Relaxed structures from a DFT study of the Σ73 (981)[-111] symmetric tilt grain boundary in bcc W

They can include metastable forms and reference structures, such as a clean host or a free molecule. Learned potentials proposed many of the starting structures, and made any amorphous part.

One form of the boundary (W144), relaxed in r2SCAN:
144
Lattice="2.7444 0 0 -0.9148 22.1073 0 0 0 38.0765" pbc="T T T"
W 2.021 14.991 0.034
W 1.105 17.58 0.163
W 0.212 20.144 0.327
W 0.24 0.595 0.584
W 2.088 3.177 0.915
W 1.169 5.771 1.258
W 0.239 8.331 1.583
W 2.05 10.893 1.892
W 1.133 13.468 2.142
W 0.213 16.055 2.322
W -0.692 18.634 2.489
W 1.145 21.204 2.698
W 1.151 1.663 2.981
W 0.232 4.237 3.305
W 2.055 6.816 3.651
W 1.136 9.39 3.975
W 0.227 11.957 4.259
W 2.065 14.527 4.468
W 1.159 17.106 4.634
W 0.24 19.693 4.815
W 0.237 0.161 5.064
W 2.048 2.723 5.374
W 1.118 5.283 5.698
W 0.199 7.877 6.041
W 2.047 10.458 6.372
W 1.161 13.017 6.63
W 0.267 15.581 6.794
W -0.649 18.17 6.923
W 1.169 20.765 7.137
W 1.139 1.222 7.447
W 0.181 3.736 7.779
W 1.985 6.305 8.049
W 1.097 8.958 8.444
W 0.24 11.542 8.801
W 2.128 14.103 9
W 1.226 16.688 9.074
W 0.304 19.273 9.186
W -0.643 21.861 9.482
W 1.991 2.192 9.947
W 1.024 4.706 10.148
W 0.074 7.284 10.342
W 2.028 10.081 10.904
W 1.27 12.702 11.277
W 0.383 15.315 11.3
W -0.543 17.883 11.305
W 1.276 20.437 11.424
W 1.01 0.631 12.241
W 0.039 3.129 12.374
W 1.838 5.676 12.46
W 0.868 8.232 12.548
W 0.41 19.285 13.447
W 1.381 16.73 13.535
W -0.418 14.183 13.621
W 0.553 11.685 13.754
W 1.733 9.383 14.571
W 1.727 1.649 14.718
W 0.84 4.262 14.695
W -0.085 6.829 14.69
W 1.571 21.135 15.091
W -0.383 18.338 15.653
W 0.566 15.76 15.847
W 1.534 13.246 16.048
W -0.186 10.807 16.513
W 0.761 8.22 16.809
W 1.683 5.634 16.921
W 2.586 3.05 16.995
W 0.698 0.488 17.194
W 0.64 20.011 17.551
W 1.528 17.359 17.946
W -0.277 14.79 18.216
W 0.682 12.275 18.548
W 1.627 9.711 18.858
W -0.192 7.117 19.072
W 0.725 4.527 19.201
W 1.618 1.963 19.365
W 1.589 21.512 19.623
W -0.258 18.93 19.954
W 0.66 16.337 20.297
W 1.591 13.777 20.621
W -0.221 11.215 20.931
W 0.697 8.639 21.18
W 1.616 6.052 21.361
W 2.522 3.474 21.527
W 0.685 0.903 21.736
W 0.679 20.444 22.02
W 1.598 17.87 22.344
W -0.226 15.291 22.69
W 0.694 12.717 23.014
W 1.602 10.151 23.297
W -0.235 7.58 23.506
W 0.671 5.002 23.673
W 1.59 2.414 23.853
W 1.593 21.946 24.103
W -0.219 19.384 24.412
W 0.712 16.824 24.737
W 1.63 14.231 25.08
W -0.217 11.649 25.411
W 0.669 9.091 25.668
W 1.562 6.526 25.832
W 2.479 3.937 25.961
W 0.66 1.343 26.175
W 0.691 20.886 26.486
W 1.649 18.371 26.818
W -0.156 15.802 27.088
W 0.732 13.15 27.483
W 1.589 10.566 27.84
W -0.299 8.004 28.038
W 0.604 5.419 28.112
W 1.526 2.834 28.224
W 2.473 0.247 28.52
W -0.161 19.915 28.985
W 0.806 17.401 29.186
W 1.756 14.823 29.38
W -0.198 12.026 29.942
W 2.372 4.224 30.343
W 1.447 6.792 30.338
W 0.56 9.405 30.315
W 0.554 1.67 30.462
W 0.819 21.476 31.279
W 1.79 18.978 31.412
W -0.008 16.431 31.499
W 0.962 13.876 31.586
W 1.419 2.822 32.486
W 0.449 5.378 32.573
W 2.248 7.925 32.659
W 1.277 10.423 32.793
W 0.097 12.724 33.609
W 1.915 15.278 33.729
W 0.989 17.846 33.733
W 0.102 20.459 33.757
W 0.259 0.973 34.129
W 2.213 3.769 34.692
W 1.263 6.348 34.885
W 0.296 8.862 35.086
W 2.015 11.3 35.551
W 1.069 13.888 35.847
W 0.146 16.473 35.96
W -0.756 19.058 36.033
W 1.132 21.619 36.232
W 1.19 2.096 36.589
W 0.302 4.748 36.984
W 2.106 7.318 37.254
W 1.148 9.832 37.586
W 0.203 12.396 37.896

One form of the boundary (W132), relaxed in r2SCAN:
132
Lattice="2.7444 0 0 -0.9148 22.1073 0 0 0 35.0508" pbc="T T T"
W 1.22 15.514 0.23
W 0.335 18.068 0.426
W -0.561 20.658 0.605
W 2.187 1.176 0.799
W 1.251 3.795 1.015
W 0.309 6.373 1.323
W 2.115 8.936 1.711
W 1.198 11.482 2.096
W 0.297 14.023 2.399
W -0.586 16.567 2.608
W 1.266 19.13 2.754
W 0.359 21.722 2.89
W 0.345 2.235 3.07
W 2.151 4.851 3.35
W 1.202 7.436 3.729
W 0.268 9.984 4.172
W 2.109 12.535 4.549
W 1.233 15.074 4.823
W 0.352 17.629 4.964
W -0.546 20.205 5.049
W 2.197 0.695 5.142
W 1.266 3.31 5.336
W 0.306 5.912 5.707
W 2.054 8.412 6.19
W 1.149 11.022 6.65
W 0.296 13.59 7.034
W -0.557 16.167 7.219
W 1.305 18.76 7.27
W 0.397 21.347 7.301
W 0.387 1.811 7.357
W 2.211 4.396 7.602
W 1.055 6.746 8.3
W 0.085 9.282 8.55
W 2.055 12.077 9.165
W 2.26 0.501 9.501
W 1.319 3.052 9.501
W 1.302 14.752 9.519
W 0.428 17.416 9.531
W -0.476 20.028 9.515
W 1.741 7.529 10.765
W 0.829 10.126 10.81
W 2.482 4.898 11.071
W 0.456 1.993 11.617
W 0.479 21.473 11.704
W 1.405 18.86 11.772
W -0.412 16.257 11.852
W 0.54 13.714 12.016
W 1.674 11.357 12.812
W -0.188 8.784 13.026
W 0.664 6.248 13.203
W 1.487 3.663 13.486
W 2.341 0.937 13.809
W -0.394 20.401 13.948
W 0.543 17.801 14.08
W 1.494 15.252 14.275
W -0.248 12.784 14.772
W 0.673 10.213 15.136
W 1.561 7.666 15.38
W 2.432 5.119 15.596
W 0.56 2.528 15.825
W 0.543 21.986 16.052
W 1.469 19.359 16.229
W -0.329 16.775 16.445
W 0.621 14.247 16.799
W 1.556 11.69 17.19
W -0.282 9.139 17.516
W 0.61 6.594 17.755
W 1.494 4.039 17.952
W 2.39 1.45 18.13
W -0.357 20.931 18.324
W 0.579 18.312 18.54
W 1.521 15.734 18.849
W -0.285 13.171 19.236
W 0.631 10.625 19.621
W 1.533 8.084 19.924
W 2.416 5.54 20.134
W 0.564 2.978 20.279
W 1.471 0.385 20.415
W 1.485 19.872 20.595
W -0.322 17.256 20.875
W 0.628 14.671 21.254
W 1.562 12.123 21.698
W -0.28 9.573 22.074
W 0.597 7.034 22.348
W 1.478 4.479 22.49
W 2.375 1.902 22.574
W -0.367 21.413 22.667
W 0.564 18.797 22.861
W 1.524 16.196 23.232
W -0.224 13.695 23.715
W 0.68 11.085 24.175
W 1.534 8.517 24.559
W 2.386 5.94 24.744
W 1.433 0.761 24.826
W 0.525 3.347 24.795
W 1.442 20.297 24.882
W -0.381 17.711 25.127
W 0.775 15.361 25.826
W 1.745 12.826 26.076
W -0.225 10.03 26.69
W 2.305 2.08 27.041
W 0.527 7.355 27.045
W 0.51 19.056 27.026
W -0.431 21.607 27.026
W 1.401 4.692 27.057
W 1.001 11.981 28.335
W 0.088 14.578 28.291
W -0.652 17.209 28.596
W 1.374 20.114 29.143
W 1.35 0.635 29.23
W 0.424 3.248 29.298
W 2.242 5.85 29.377
W 1.29 8.394 29.542
W 0.156 10.751 30.337
W 2.017 13.323 30.551
W 1.166 15.86 30.729
W 0.342 18.444 31.011
W -0.511 21.17 31.334
W 2.224 1.707 31.474
W 1.286 4.307 31.606
W 0.336 6.856 31.8
W 2.078 9.324 32.297
W 1.157 11.894 32.661
W 0.268 14.441 32.906
W -0.602 16.989 33.122
W 1.27 19.58 33.351
W 1.287 0.122 33.578
W 0.361 2.748 33.755
W 2.159 5.333 33.97
W 1.209 7.86 34.325
W 0.274 10.417 34.715
W 2.112 12.969 35.042

One form of the boundary (W136), relaxed in r2SCAN:
136
Lattice="2.7444 0 0 -0.9148 22.1073 0 0 0 36.097" pbc="T T T"
W 2.115 12.992 0.219
W 1.223 15.542 0.532
W 0.333 18.099 0.791
W -0.563 20.667 0.985
W 2.181 1.132 1.128
W 1.253 3.703 1.314
W 0.31 6.297 1.582
W 2.121 8.906 1.917
W 1.193 11.498 2.285
W 0.29 14.051 2.649
W -0.604 16.592 2.952
W 1.251 19.137 3.166
W 0.352 21.697 3.306
W 0.351 2.163 3.434
W 2.16 4.76 3.62
W 1.226 7.379 3.913
W 0.278 9.983 4.292
W 2.095 12.546 4.732
W 1.199 15.098 5.106
W 0.32 17.635 5.377
W -0.565 20.188 5.522
W 2.196 0.651 5.607
W 1.276 3.235 5.699
W 0.343 5.841 5.894
W 2.127 8.448 6.26
W 1.133 10.958 6.733
W 0.234 13.58 7.207
W -0.621 16.149 7.592
W 1.271 18.727 7.776
W 0.387 21.319 7.833
W 0.394 1.79 7.867
W 2.213 4.351 7.919
W 1.291 6.932 8.158
W 0.137 9.283 8.835
W 1.909 11.816 9.079
W 1.139 14.632 9.731
W 2.266 0.482 10.087
W 1.344 3.05 10.077
W 0.406 5.589 10.065
W 0.386 17.324 10.077
W -0.489 19.988 10.093
W 0.829 10.033 11.301
W -0.084 12.63 11.331
W 1.562 7.401 11.658
W 2.297 4.543 12.204
W 0.481 1.936 12.296
W 0.486 21.448 12.35
W 1.41 18.856 12.412
W -0.379 16.315 12.564
W 0.756 13.927 13.284
W 1.645 11.315 13.534
W -0.246 8.769 13.756
W 0.582 6.186 14.091
W 1.438 3.503 14.427
W 2.349 0.892 14.563
W -0.382 20.422 14.663
W 0.565 17.877 14.818
W 1.564 15.385 15.237
W -0.243 12.778 15.594
W 0.656 10.198 15.883
W 1.532 7.643 16.174
W 2.406 5.068 16.469
W 0.553 2.467 16.714
W 0.55 21.991 16.863
W 1.482 19.426 17.011
W -0.317 16.883 17.275
W 0.633 14.289 17.609
W 1.552 11.687 17.946
W -0.286 9.115 18.268
W 0.607 6.565 18.581
W 1.496 4.008 18.84
W 2.392 1.44 19.033
W -0.352 20.976 19.176
W 0.577 18.404 19.362
W 1.52 15.81 19.63
W -0.291 13.201 19.966
W 0.637 10.609 20.333
W 1.54 8.056 20.697
W 2.434 5.515 21
W 0.578 2.97 21.214
W 1.477 0.411 21.355
W 1.479 19.944 21.482
W -0.331 17.347 21.668
W 0.604 14.728 21.962
W 1.552 12.124 22.34
W -0.265 9.561 22.78
W 0.63 7.009 23.155
W 1.51 4.472 23.425
W 2.394 1.919 23.571
W 0.554 18.872 23.747
W -0.366 21.456 23.655
W 1.487 16.267 23.943
W -0.297 13.66 24.308
W 0.697 11.149 24.781
W 1.596 8.528 25.256
W 2.451 5.959 25.64
W 0.559 3.38 25.825
W 1.443 0.789 25.881
W 1.435 20.318 25.915
W -0.384 17.756 25.968
W 0.539 15.176 26.206
W 1.693 12.824 26.883
W -0.079 10.292 27.127
W 0.69 7.476 27.779
W 2.318 2.12 28.141
W 1.443 4.784 28.125
W 1.423 16.518 28.114
W 0.485 19.057 28.125
W -0.436 21.625 28.136
W 1.001 12.074 29.349
W 1.913 9.478 29.379
W 0.268 14.706 29.707
W -0.468 17.564 30.253
W 1.348 20.172 30.345
W 1.343 0.66 30.398
W 0.419 3.251 30.461
W 2.209 5.792 30.613
W 1.074 8.18 31.333
W 0.185 10.792 31.583
W 2.075 13.339 31.804
W 1.247 15.921 32.14
W 0.391 18.605 32.476
W -0.52 21.215 32.611
W 2.212 1.686 32.712
W 1.264 4.23 32.866
W 0.265 6.722 33.286
W 2.073 9.329 33.642
W 1.174 11.909 33.932
W 0.298 14.465 34.222
W -0.577 17.039 34.518
W 1.277 19.64 34.762
W 1.279 0.116 34.911
W 0.348 2.681 35.06
W 2.147 5.224 35.324
W 1.196 7.818 35.658
W 0.278 10.42 35.994

One form of the boundary (W134), relaxed in r2SCAN:
134
Lattice="2.7444 0 0 -0.9148 22.1073 0 0 0 35.6002" pbc="T T T"
W 1.733 14.515 0.344
W 0.849 17.095 0.627
W -0.046 19.714 0.839
W 2.698 0.221 0.949
W 1.774 2.821 1.052
W 0.84 5.398 1.228
W -0.101 7.933 1.567
W 1.72 10.49 1.991
W 0.821 13.046 2.403
W -0.08 15.598 2.729
W 1.767 18.168 2.958
W 0.863 20.765 3.11
W 0.86 1.261 3.217
W -0.065 3.861 3.365
W 1.745 6.443 3.627
W 0.816 9.018 4.01
W -0.096 11.576 4.452
W 1.739 14.108 4.851
W 0.842 16.65 5.121
W -0.058 19.219 5.281
W 1.778 21.807 5.382
W 1.771 2.3 5.485
W 0.839 4.909 5.675
W -0.088 7.519 6.004
W 1.73 10.108 6.464
W 0.81 12.629 6.965
W -0.083 15.15 7.318
W 1.768 17.703 7.495
W 0.867 0.765 7.64
W 0.864 20.282 7.579
W -0.056 3.361 7.732
W 1.76 5.981 7.967
W 0.818 8.592 8.393
W -0.151 11.126 9.043
W 1.713 13.645 9.535
W 0.85 16.212 9.748
W -0.044 18.813 9.815
W 1.795 21.409 9.846
W 1.794 1.882 9.874
W 0.867 4.445 9.944
W -0.049 7.049 10.255
W 1.551 9.432 10.921
W 0.741 12.073 11.671
W 0.902 0.54 12.076
W -0.018 3.089 12.074
W 1.787 5.611 12.086
W -0.052 14.744 12.059
W 1.808 17.423 12.08
W 0.901 20.057 12.079
W 2.152 9.974 13.346
W 0.153 7.372 13.679
W 0.913 4.527 14.198
W 1.84 1.934 14.27
W 0.017 18.835 14.341
W 1.843 21.446 14.305
W 0.944 16.221 14.403
W 1.886 13.661 14.57
W 0.234 11.262 15.352
W 1.078 8.709 15.739
W 1.911 6.139 16.083
W 0.033 3.457 16.392
W 0.943 0.837 16.498
W 0.95 20.334 16.564
W 1.879 17.743 16.655
W 0.077 15.186 16.837
W 1.059 12.707 17.327
W 1.961 10.148 17.773
W 0.097 7.593 18.144
W 0.981 5.012 18.427
W 1.876 2.393 18.639
W -0.868 21.886 18.749
W 0.055 19.286 18.853
W 0.989 16.709 19.028
W 1.931 14.174 19.368
W 0.11 11.617 19.791
W 1.009 9.061 20.203
W 1.91 6.51 20.529
W 0.062 3.94 20.758
W 0.966 1.342 20.91
W 0.969 20.847 21.017
W 1.895 18.246 21.166
W 0.085 15.665 21.427
W 1.013 13.089 21.81
W 1.925 10.531 22.252
W 0.09 8 22.651
W 0.987 5.457 22.921
W 1.887 2.888 23.081
W 0.052 0.3 23.182
W 0.059 19.807 23.285
W 0.99 17.199 23.475
W 1.918 14.588 23.804
W 0.099 11.999 24.265
W 1.019 9.478 24.766
W 1.912 6.957 25.119
W 0.062 4.405 25.295
W 0.965 1.826 25.379
W 0.962 21.343 25.44
W 1.885 18.746 25.532
W 0.07 16.126 25.768
W 1.012 13.516 26.193
W 1.981 10.981 26.843
W 0.116 8.463 27.335
W 0.98 5.895 27.548
W 0.035 0.698 27.646
W 1.874 3.294 27.615
W 0.963 17.662 27.744
W 0.036 20.225 27.675
W 1.878 15.058 28.055
W 0.278 12.675 28.721
W 1.088 10.035 29.471
W 0.929 2.051 29.88
W 0.021 4.684 29.88
W 1.882 7.363 29.859
W 0.042 16.497 29.886
W 1.848 19.019 29.874
W 0.927 21.567 29.876
W -0.323 12.133 31.146
W 1.677 14.735 31.479
W 0.916 17.581 31.998
W -0.013 0.661 32.105
W 1.813 3.272 32.141
W -0.01 20.173 32.071
W 0.886 5.887 32.203
W -0.056 8.447 32.37
W 1.595 10.845 33.152
W 0.752 13.398 33.539
W -0.081 15.968 33.883
W 1.797 18.65 34.192
W 0.886 21.27 34.298
W 0.88 1.773 34.364
W -0.05 4.364 34.455
W 1.752 6.921 34.637
W 0.771 9.401 35.127
W -0.132 11.96 35.573

The cleaved cell (W144), relaxed in r2SCAN:
144
Lattice="2.7444 0 0 -0.9148 22.1073 0 0 0 51.0765" pbc="T T F"
W 0.606 19.376 6.87
W 1.551 16.871 7.078
W -0.23 14.346 7.337
W 0.673 11.8 7.608
W 1.59 9.251 7.858
W -0.234 6.695 8.098
W 0.672 4.129 8.332
W 1.59 1.538 8.578
W 1.618 21.07 8.72
W -0.225 18.448 9.071
W 0.678 15.868 9.357
W 1.596 13.299 9.636
W -0.239 10.743 9.894
W 0.675 8.182 10.137
W 1.588 5.614 10.37
W 2.509 3.043 10.597
W 0.709 0.46 10.839
W 0.707 19.995 11.116
W 1.598 17.396 11.453
W -0.233 14.818 11.734
W 0.684 12.252 12.009
W 1.593 9.69 12.262
W -0.241 7.126 12.496
W 0.673 4.551 12.721
W 1.591 1.968 12.95
W 1.602 21.491 13.21
W -0.232 18.917 13.501
W 0.692 16.333 13.804
W 1.605 13.763 14.101
W -0.231 11.199 14.378
W 0.672 8.64 14.62
W 1.582 6.075 14.835
W 2.5 3.497 15.055
W 0.679 0.91 15.292
W 0.69 20.437 15.57
W 1.616 17.858 15.867
W -0.214 15.278 16.186
W 0.693 12.705 16.488
W 1.592 10.148 16.759
W -0.255 7.591 16.977
W 0.651 5.02 17.168
W 1.576 2.425 17.379
W 1.587 21.942 17.64
W -0.217 19.373 17.939
W 0.715 16.81 18.246
W 1.631 14.22 18.569
W -0.221 11.646 18.886
W 0.66 9.097 19.145
W 1.549 6.539 19.318
W 2.466 3.951 19.466
W 0.652 1.348 19.693
W 0.688 20.882 20.008
W 1.65 18.365 20.333
W -0.154 15.794 20.588
W 0.73 13.147 20.972
W 1.584 10.569 21.324
W -0.309 8.01 21.523
W 0.593 5.429 21.607
W 1.517 2.844 21.728
W 2.468 0.252 22.03
W -0.163 19.917 22.502
W 0.807 17.399 22.696
W 1.754 14.821 22.881
W -0.202 12.028 23.437
W 2.367 4.234 23.843
W 1.441 6.801 23.832
W 0.556 9.41 23.806
W 0.549 1.679 23.966
W 0.819 21.485 24.799
W 1.786 18.985 24.925
W -0.012 16.438 25.006
W 0.955 13.88 25.086
W 1.412 2.826 25.99
W 0.446 5.384 26.07
W 2.244 7.932 26.152
W 1.276 10.431 26.278
W 0.092 12.732 27.11
W 1.91 15.288 27.234
W 0.984 17.855 27.245
W 0.098 20.464 27.271
W 0.256 0.975 27.639
W 2.212 3.768 28.195
W 1.264 6.346 28.381
W 0.294 8.863 28.574
W 2.011 11.305 29.046
W 1.059 13.897 29.349
W 0.136 16.482 29.47
W -0.766 19.063 29.553
W 1.127 21.622 29.753
W 1.187 2.094 30.104
W 0.304 4.74 30.488
W 2.107 7.311 30.744
W 1.145 9.828 31.068
W 0.194 12.402 31.383
W 2.008 15.005 31.61
W 1.092 17.593 31.758
W 0.202 20.151 31.932
W 0.236 0.592 32.19
W 2.088 3.166 32.507
W 1.173 5.756 32.831
W 0.241 8.319 33.137
W 2.045 10.889 33.437
W 1.118 13.479 33.697
W 0.193 16.074 33.909
W -0.712 18.645 34.099
W 1.135 21.202 34.317
W 1.151 1.651 34.589
W 0.243 4.225 34.891
W 2.074 6.804 35.209
W 1.147 9.383 35.507
W 0.222 11.964 35.785
W 2.043 14.55 36.022
W 1.125 17.128 36.242
W 0.215 19.693 36.457
W 0.226 0.145 36.699
W 2.062 2.709 36.975
W 1.149 5.28 37.272
W 0.225 7.863 37.575
W 2.059 10.438 37.866
W 1.133 13.022 38.126
W 0.216 15.605 38.355
W -0.698 18.18 38.581
W 1.135 20.744 38.814
W 1.141 1.198 39.067
W 0.224 3.764 39.343
W 2.056 6.342 39.624
W 1.165 8.941 39.961
W 0.251 11.513 40.238
W 2.052 14.097 40.48
W 1.131 16.668 40.707
W 0.218 19.236 40.939
W -0.696 21.796 41.183
W 2.053 2.246 41.441
W 1.136 4.814 41.72
W 0.232 7.394 42.005
W 2.076 10.016 42.356
W 1.133 12.591 42.499
W 0.215 15.183 42.744
W -0.692 17.749 42.979
W 1.133 20.305 43.219
W 1.131 0.746 43.469
W 0.228 3.292 43.739
W 2.009 5.817 43.998
W 1.063 8.322 44.206

The cleaved cell (W144), relaxed in r2SCAN:
144
Lattice="2.7444 0 0 -0.9148 22.1073 0 0 0 51.0765" pbc="T T F"
W 1.527 16.802 6.545
W -0.275 14.301 6.753
W 0.689 11.78 7.005
W 1.59 9.233 7.263
W -0.24 6.682 7.503
W 0.687 4.118 7.744
W 1.599 1.546 7.983
W 1.599 21.057 8.241
W -0.201 18.488 8.395
W 0.696 15.872 8.75
W 1.597 13.297 9.032
W -0.231 10.732 9.299
W 0.677 8.174 9.543
W 1.593 5.609 9.779
W 2.511 3.034 10.011
W 0.689 0.46 10.252
W 0.721 19.983 10.507
W 1.631 17.414 10.798
W -0.225 14.821 11.136
W 0.683 12.25 11.409
W 1.597 9.686 11.667
W -0.237 7.124 11.903
W 0.679 4.55 12.13
W 1.597 1.968 12.364
W 1.605 21.487 12.609
W -0.216 18.907 12.889
W 0.692 16.337 13.192
W 1.611 13.762 13.496
W -0.227 11.2 13.776
W 0.676 8.639 14.025
W 1.585 6.072 14.241
W 2.503 3.494 14.463
W 0.686 0.905 14.699
W 0.696 20.431 14.965
W 1.622 17.858 15.261
W -0.207 15.282 15.574
W 0.698 12.709 15.885
W 1.596 10.151 16.162
W -0.25 7.593 16.382
W 0.656 5.02 16.574
W 1.581 2.424 16.784
W 1.595 21.939 17.043
W -0.212 19.37 17.337
W 0.721 16.808 17.64
W 1.633 14.221 17.967
W -0.219 11.647 18.287
W 0.663 9.098 18.547
W 1.553 6.54 18.721
W 2.471 3.951 18.871
W 0.657 1.347 19.097
W 0.694 20.881 19.409
W 1.655 18.364 19.731
W -0.15 15.796 19.988
W 0.734 13.151 20.372
W 1.588 10.573 20.726
W -0.306 8.012 20.927
W 0.596 5.43 21.01
W 1.521 2.844 21.132
W 2.473 0.251 21.433
W -0.159 19.917 21.904
W 0.811 17.4 22.096
W 1.758 14.824 22.279
W -0.202 12.03 22.84
W 2.371 4.236 23.246
W 1.445 6.804 23.235
W 0.556 9.413 23.21
W 0.554 1.68 23.37
W 0.823 21.488 24.204
W 1.791 18.99 24.329
W -0.007 16.444 24.408
W 0.96 13.888 24.487
W 1.416 2.828 25.394
W 0.448 5.387 25.473
W 2.247 7.935 25.553
W 1.276 10.435 25.683
W 0.096 12.737 26.509
W 1.912 15.294 26.636
W 0.987 17.861 26.65
W 0.101 20.47 26.677
W 0.259 0.98 27.048
W 2.215 3.771 27.6
W 1.265 6.351 27.784
W 0.296 8.868 27.977
W 2.013 11.312 28.446
W 1.062 13.906 28.749
W 0.139 16.491 28.875
W -0.763 19.072 28.959
W 1.131 21.63 29.161
W 1.19 2.101 29.512
W 0.307 4.747 29.891
W 2.11 7.319 30.147
W 1.147 9.836 30.47
W 0.197 12.412 30.784
W 2.01 15.015 31.015
W 1.094 17.603 31.164
W 0.205 20.16 31.341
W 0.24 0.6 31.599
W 2.09 3.174 31.914
W 1.176 5.765 32.234
W 0.243 8.329 32.539
W 2.048 10.901 32.838
W 1.121 13.491 33.101
W 0.193 16.087 33.314
W -0.71 18.656 33.512
W 1.136 21.211 33.731
W 1.154 1.659 33.997
W 0.243 4.233 34.296
W 2.074 6.813 34.61
W 1.147 9.392 34.905
W 0.222 11.974 35.184
W 2.04 14.561 35.423
W 1.127 17.138 35.656
W 0.216 19.704 35.873
W 0.228 0.157 36.117
W 2.066 2.723 36.383
W 1.151 5.293 36.677
W 0.226 7.874 36.974
W 2.059 10.448 37.263
W 1.136 13.034 37.525
W 0.222 15.615 37.77
W -0.706 18.193 37.996
W 1.143 20.753 38.23
W 1.137 1.211 38.486
W 0.224 3.777 38.749
W 2.054 6.356 39.027
W 1.164 8.95 39.356
W 0.252 11.521 39.636
W 2.058 14.092 39.886
W 1.106 16.668 40.106
W 0.219 19.245 40.363
W -0.667 21.821 40.587
W 2.052 2.27 40.857
W 1.131 4.832 41.125
W 0.23 7.41 41.408
W 2.065 10.024 41.748
W 1.136 12.576 41.905
W 0.246 15.173 42.144
W -0.661 17.704 42.487
W 1.114 20.342 42.733
W 1.107 0.784 42.876
W 0.221 3.331 43.157
W 2.013 5.847 43.404
W 1.057 8.346 43.609
W 0.229 18.84 44.532
